Relaxed point defects in ZrO2 (P21/c)

Each is one defect in a periodic cell, named by the atoms that it adds and removes. Nearby atoms may have rearranged, and its site needn't be the most stable one. Unless it was free, the lattice is the bulk crystal's, which may come from another functional.

As in place of one Zr atom (AsO48Zr23, charge +1), loosely relaxed in r2SCAN:
72
Lattice="6.0163 -5.2254 -5.2712 6.0163 5.2254 -5.2712 3.4307 0 10.5131" pbc="T T T"
O 8.589 0.913 -7.114
Zr 10.245 -0.287 -6.776
Zr 7.4 2.383 -6.405
O 9.025 -1.769 -5.997
O 10.927 1.278 -5.478
O 6.238 -1.194 -5.164
O 11.359 -1.306 -5.14
O 6.293 4.351 -4.922
O 8.12 1.723 -4.473
O 7.888 -3.72 -4.406
Zr 9.823 2.828 -4.19
Zr 9.794 -2.443 -4.135
Zr 12.071 0.207 -3.784
Zr 6.913 0.233 -3.744
O 8.602 -0.943 -3.437
O 5.533 -4.04 -2.958
O 10.476 1.324 -2.815
O 5.359 1.368 -2.745
O 5.803 -1.394 -2.53
O 10.971 -1.368 -2.544
O 5.932 3.925 -2.486
O 7.657 -4.429 -1.889
O 12.787 0.894 -1.89
O 2.535 0.896 -1.835
O 7.681 0.862 -1.828
Zr 9.417 -0.224 -1.551
Zr 4.245 -0.218 -1.541
Zr 14.554 -0.119 -1.546
Zr 6.503 -2.822 -1.144
Zr 6.519 2.375 -1.082
O 8.231 -1.766 -0.845
O 3.055 -1.708 -0.782
O 8.225 3.493 -0.79
O 4.903 1.256 -0.108
O 10.071 1.269 -0.146
O 5.408 -1.292 0.104
O 10.56 -1.267 0.091
O 7.266 -3.535 0.734
O 7.256 1.717 0.804
O 12.418 1.696 0.765
Zr 8.977 -2.398 1.074
Zr 8.97 2.845 1.128
Zr 6.056 0.215 1.51
Zr 11.212 0.212 1.495
As 1.021 0.143 1.747
O 7.765 -0.91 1.817
O 7.769 4.343 1.823
O 2.521 -0.876 1.854
O 12.917 -0.941 1.883
O 9.673 -3.901 2.412
O 4.462 1.316 2.508
O 9.669 1.326 2.486
O 10.101 -1.35 2.727
O 4.891 -1.347 2.729
O 10.099 3.887 2.807
O 6.834 0.925 3.396
Zr 8.537 -0.199 3.719
Zr 3.437 -0.231 3.783
Zr 10.721 -2.867 4.107
Zr 5.62 -2.833 4.149
Zr 5.68 2.415 4.153
O 7.263 -1.627 4.465
O 7.441 3.538 4.485
O 9.002 -3.694 4.856
O 4.1 1.277 5.105
O 9.234 1.378 5.117
O 4.527 -1.275 5.405
O 6.438 1.748 6.05
Zr 8.137 -2.415 6.29
Zr 8.154 2.889 6.371
Zr 5.251 0.227 6.766
O 6.923 -0.909 7.093

As in place of one Zr atom (AsO48Zr23, charge -1), loosely relaxed in r2SCAN:
72
Lattice="6.0163 -5.2254 -5.2712 6.0163 5.2254 -5.2712 3.4307 0 10.5131" pbc="T T T"
O 8.479 0.821 -7.066
Zr 10.265 -0.229 -6.826
Zr 7.316 -2.856 -6.392
Zr 7.318 2.408 -6.385
O 9.054 -1.756 -6.056
O 10.905 1.254 -5.339
O 6.188 3.846 -5.3
O 6.264 -1.285 -5.156
O 11.411 -1.276 -5.143
O 8.106 -3.523 -4.445
O 8.076 1.778 -4.429
Zr 9.848 -2.378 -4.177
Zr 9.83 2.797 -4.192
Zr 6.904 0.207 -3.762
Zr 12.07 0.208 -3.741
O 8.653 -0.874 -3.466
O 5.34 1.3 -2.776
O 10.483 1.34 -2.756
O 5.208 -3.796 -2.622
O 5.865 -1.329 -2.534
O 10.967 -1.341 -2.528
O 5.724 3.783 -2.465
O 7.716 -4.317 -1.907
O 12.832 0.89 -1.868
O 2.522 0.859 -1.827
O 7.673 0.874 -1.834
Zr 4.249 -0.236 -1.556
Zr 9.384 -0.228 -1.54
Zr 14.592 -0.22 -1.544
Zr 6.43 -2.834 -1.122
Zr 6.47 2.379 -1.134
O 8.217 3.508 -0.858
O 3.071 -1.765 -0.828
O 8.201 -1.75 -0.843
O 4.91 1.256 -0.133
O 10.057 1.263 -0.137
O 5.397 -1.288 0.095
O 10.519 -1.278 0.104
O 7.258 -3.543 0.744
O 7.243 1.729 0.794
O 12.384 1.72 0.793
Zr 8.961 -2.41 1.069
Zr 8.97 2.831 1.075
Zr 6.058 0.22 1.505
Zr 11.199 0.212 1.521
As 1.234 0.29 1.646
O 7.762 -0.908 1.795
O 12.903 -0.893 1.802
O 2.73 -0.776 1.782
O 7.779 4.323 1.809
O 9.666 -3.905 2.436
O 4.494 1.348 2.497
O 9.605 1.345 2.486
O 4.967 -1.357 2.733
O 10.084 -1.366 2.727
O 10.142 3.875 2.671
O 6.815 0.885 3.412
Zr 8.529 -0.241 3.728
Zr 3.455 -0.23 3.75
Zr 5.643 2.405 4.15
Zr 5.638 -2.854 4.152
O 7.311 -1.699 4.449
O 7.274 3.56 4.452
O 9.105 -3.849 4.979
O 9.197 1.224 5.122
O 4.062 1.261 5.116
O 4.539 -1.273 5.351
O 6.407 1.727 6.044
Zr 8.147 2.873 6.339
Zr 8.15 -2.463 6.352
Zr 5.237 0.208 6.76
O 6.945 -0.908 7.063

As in place of one Zr atom (AsO48Zr23, atomic moments summing to 0.9 μB), loosely relaxed in r2SCAN:
72
Lattice="6.0163 -5.2254 -5.2712 6.0163 5.2254 -5.2712 3.4307 0 10.5131" pbc="T T T"
O 8.521 0.864 -7.081
Zr 10.256 -0.249 -6.815
Zr 7.333 2.413 -6.382
O 9.046 -1.774 -6.04
O 10.905 1.267 -5.393
O 6.252 -1.257 -5.164
O 6.257 3.984 -5.188
O 11.388 -1.285 -5.148
O 8.018 -3.586 -4.42
O 8.086 1.76 -4.44
Zr 9.831 -2.4 -4.164
Zr 9.828 2.794 -4.2
Zr 6.903 0.215 -3.755
Zr 12.074 0.203 -3.759
O 8.633 -0.901 -3.461
O 5.342 1.33 -2.764
O 10.484 1.327 -2.778
O 5.352 -3.887 -2.735
O 10.971 -1.355 -2.539
O 5.835 -1.346 -2.535
O 5.808 3.84 -2.487
O 7.69 -4.371 -1.907
O 12.819 0.884 -1.875
O 2.515 0.867 -1.825
O 7.67 0.863 -1.83
Zr 4.24 -0.224 -1.552
Zr 9.394 -0.229 -1.548
Zr 14.582 -0.192 -1.547
Zr 6.446 -2.818 -1.128
Zr 6.485 2.38 -1.12
O 8.213 -1.769 -0.856
O 3.071 -1.753 -0.82
O 8.222 3.499 -0.841
O 4.901 1.256 -0.123
O 10.06 1.262 -0.141
O 5.399 -1.288 0.094
O 10.533 -1.275 0.096
O 7.258 -3.543 0.732
O 7.24 1.728 0.797
O 12.395 1.713 0.781
Zr 8.963 -2.405 1.066
Zr 8.968 2.832 1.089
Zr 6.055 0.219 1.504
Zr 11.201 0.216 1.515
As 1.173 0.25 1.7
O 7.761 -0.907 1.795
O 12.91 -0.906 1.825
O 2.637 -0.812 1.799
O 7.777 4.331 1.804
O 9.658 -3.898 2.433
O 4.473 1.332 2.501
O 9.623 1.339 2.49
O 4.923 -1.359 2.722
O 10.089 -1.357 2.724
O 10.124 3.877 2.709
O 6.809 0.886 3.409
Zr 8.529 -0.223 3.721
Zr 3.459 -0.238 3.767
Zr 5.632 -2.853 4.147
Zr 10.727 -2.857 4.111
Zr 5.654 2.405 4.151
O 7.304 -1.692 4.442
O 7.35 3.526 4.447
O 9.087 -3.828 4.968
O 4.069 1.261 5.114
O 9.203 1.278 5.12
O 4.54 -1.277 5.366
O 6.41 1.737 6.048
Zr 8.141 -2.444 6.326
Zr 8.154 2.88 6.35
Zr 5.238 0.216 6.763
O 6.937 -0.902 7.065

As in place of one Zr atom (AsO48Zr23, charge +1), loosely relaxed in HSE06:
72
Lattice="6.0163 -5.2254 -5.2712 6.0163 5.2254 -5.2712 3.4307 0 10.5131" pbc="T T T"
O 8.603 0.912 -7.132
Zr 10.249 -0.294 -6.773
Zr 7.416 2.367 -6.414
O 9.022 -1.768 -5.979
O 10.937 1.276 -5.485
O 6.224 -1.183 -5.161
O 11.352 -1.306 -5.131
O 6.273 4.377 -4.887
O 8.134 1.706 -4.491
O 7.882 -3.738 -4.413
Zr 9.816 2.83 -4.191
Zr 9.798 -2.442 -4.135
Zr 12.076 0.209 -3.778
Zr 6.921 0.233 -3.742
O 8.599 -0.956 -3.423
O 5.548 -4.045 -2.976
O 10.487 1.323 -2.822
O 5.372 1.364 -2.753
O 5.791 -1.398 -2.522
O 10.964 -1.366 -2.534
O 5.921 3.929 -2.469
O 7.654 -4.427 -1.903
O 12.797 0.911 -1.905
O 2.542 0.908 -1.849
O 7.693 0.873 -1.844
Zr 9.414 -0.225 -1.554
Zr 4.239 -0.222 -1.543
Zr 14.552 -0.118 -1.546
Zr 6.503 -2.824 -1.136
Zr 6.525 2.375 -1.085
O 8.221 -1.754 -0.827
O 3.051 -1.704 -0.77
O 8.22 3.505 -0.775
O 10.083 1.268 -0.154
O 4.914 1.256 -0.115
O 5.396 -1.294 0.113
O 10.549 -1.269 0.099
O 7.275 -3.546 0.724
O 12.427 1.686 0.749
O 7.264 1.705 0.786
Zr 8.972 -2.396 1.073
Zr 8.965 2.846 1.126
Zr 6.057 0.217 1.509
Zr 11.222 0.209 1.492
As 1.017 0.148 1.748
O 7.754 -0.92 1.831
O 7.763 4.333 1.837
O 12.91 -0.959 1.902
O 2.495 -0.885 1.868
O 9.682 -3.902 2.404
O 4.471 1.313 2.5
O 9.684 1.321 2.473
O 4.873 -1.349 2.736
O 10.089 -1.35 2.731
O 10.09 3.879 2.821
O 6.842 0.942 3.38
Zr 8.532 -0.198 3.713
Zr 3.429 -0.23 3.779
Zr 10.727 -2.866 4.105
Zr 5.622 -2.835 4.154
Zr 5.683 2.414 4.16
O 7.254 -1.614 4.475
O 7.435 3.555 4.506
O 9.003 -3.672 4.831
O 4.11 1.278 5.099
O 9.246 1.388 5.108
O 4.516 -1.273 5.413
O 6.447 1.737 6.036
Zr 8.137 -2.411 6.278
Zr 8.155 2.893 6.372
Zr 5.258 0.23 6.768
O 6.914 -0.919 7.106

As in place of one Zr atom (AsO48Zr23, atomic moments summing to 0.9 μB), loosely relaxed in HSE06:
72
Lattice="6.0163 -5.2254 -5.2712 6.0163 5.2254 -5.2712 3.4307 0 10.5131" pbc="T T T"
O 8.528 0.878 -7.099
Zr 10.253 -0.249 -6.819
Zr 7.334 2.415 -6.378
O 9.037 -1.769 -6.021
O 10.912 1.272 -5.397
O 6.24 -1.258 -5.156
O 6.243 3.971 -5.193
O 11.379 -1.283 -5.14
O 8.099 1.743 -4.455
O 8.02 -3.61 -4.424
Zr 9.838 -2.394 -4.165
Zr 9.827 2.788 -4.208
Zr 6.907 0.212 -3.752
Zr 12.081 0.205 -3.754
O 8.627 -0.918 -3.446
O 5.355 1.324 -2.772
O 10.495 1.325 -2.786
O 5.372 -3.881 -2.739
O 10.963 -1.354 -2.531
O 5.824 -1.34 -2.524
O 5.783 3.829 -2.468
O 7.694 -4.369 -1.917
O 12.828 0.896 -1.889
O 2.519 0.881 -1.837
O 7.681 0.875 -1.845
Zr 4.235 -0.221 -1.556
Zr 9.392 -0.229 -1.551
Zr 14.584 -0.197 -1.546
Zr 6.441 -2.811 -1.122
Zr 6.489 2.381 -1.124
O 8.203 -1.757 -0.842
O 3.066 -1.744 -0.805
O 8.219 3.512 -0.828
O 4.913 1.26 -0.132
O 10.073 1.263 -0.148
O 5.389 -1.291 0.099
O 10.52 -1.277 0.103
O 7.263 -3.551 0.72
O 7.248 1.719 0.781
O 12.405 1.699 0.766
Zr 8.957 -2.404 1.063
Zr 8.966 2.833 1.086
Zr 6.059 0.223 1.503
Zr 11.205 0.216 1.518
As 1.199 0.265 1.718
O 7.751 -0.917 1.807
O 12.903 -0.916 1.838
O 2.614 -0.823 1.815
O 7.772 4.319 1.818
O 9.667 -3.897 2.424
O 4.481 1.327 2.492
O 9.632 1.337 2.481
O 4.909 -1.361 2.726
O 10.075 -1.357 2.729
O 10.114 3.876 2.711
O 6.815 0.898 3.394
Zr 8.524 -0.224 3.72
Zr 3.468 -0.242 3.773
Zr 5.638 -2.858 4.149
Zr 10.724 -2.854 4.106
Zr 5.657 2.405 4.157
O 7.295 -1.681 4.453
O 7.334 3.542 4.463
O 9.084 -3.808 4.941
O 4.079 1.26 5.108
O 9.216 1.275 5.113
O 4.534 -1.277 5.369
O 6.415 1.727 6.034
Zr 8.142 -2.445 6.323
Zr 8.157 2.884 6.347
Zr 5.243 0.219 6.767
O 6.928 -0.912 7.081

As in place of one Zr atom (AsO48Zr23, charge -1), relaxed in HSE06:
72
Lattice="6.0163 -5.2254 -5.2712 6.0163 5.2254 -5.2712 3.4307 0 10.5131" pbc="T T T"
O 8.482 0.832 -7.083
Zr 10.259 -0.226 -6.833
Zr 7.317 -2.853 -6.39
Zr 7.316 2.408 -6.383
O 9.049 -1.747 -6.04
O 10.915 1.258 -5.337
O 6.16 3.817 -5.324
O 6.255 -1.293 -5.147
O 11.405 -1.273 -5.137
O 8.127 -3.538 -4.452
O 8.084 1.767 -4.441
Zr 9.856 -2.37 -4.179
Zr 9.831 2.792 -4.199
Zr 6.906 0.203 -3.757
Zr 12.075 0.211 -3.737
O 8.648 -0.887 -3.452
O 5.35 1.294 -2.782
O 10.495 1.34 -2.759
O 5.203 -3.778 -2.606
O 5.857 -1.322 -2.525
O 10.96 -1.337 -2.522
O 5.689 3.762 -2.451
O 7.729 -4.304 -1.93
O 12.839 0.903 -1.883
O 2.526 0.869 -1.837
O 7.681 0.884 -1.846
Zr 4.245 -0.234 -1.559
Zr 9.38 -0.227 -1.543
Zr 14.588 -0.223 -1.549
Zr 6.427 -2.828 -1.117
Zr 6.472 2.378 -1.134
O 3.065 -1.756 -0.815
O 8.194 -1.739 -0.831
O 8.213 3.522 -0.848
O 4.923 1.257 -0.139
O 10.066 1.265 -0.142
O 5.388 -1.289 0.099
O 10.506 -1.278 0.111
O 7.267 -3.556 0.727
O 7.25 1.72 0.782
O 12.392 1.706 0.778
Zr 8.955 -2.409 1.065
Zr 8.967 2.832 1.072
Zr 6.063 0.223 1.508
Zr 11.199 0.212 1.524
As 1.271 0.298 1.652
O 7.753 -0.919 1.808
O 12.895 -0.898 1.81
O 2.736 -0.777 1.796
O 7.772 4.312 1.82
O 9.674 -3.903 2.429
O 4.507 1.348 2.492
O 9.611 1.344 2.479
O 4.959 -1.357 2.741
O 10.072 -1.366 2.733
O 10.131 3.877 2.671
O 6.824 0.896 3.401
Zr 8.525 -0.243 3.729
Zr 3.465 -0.232 3.755
Zr 5.642 -2.856 4.154
Zr 5.645 2.405 4.153
O 7.304 -1.692 4.46
O 7.256 3.575 4.463
O 9.108 -3.84 4.963
O 9.21 1.214 5.118
O 4.072 1.26 5.112
O 4.532 -1.274 5.355
O 6.408 1.715 6.031
Zr 8.14 2.87 6.336
Zr 8.146 -2.466 6.353
Zr 5.239 0.208 6.766
O 6.937 -0.916 7.079
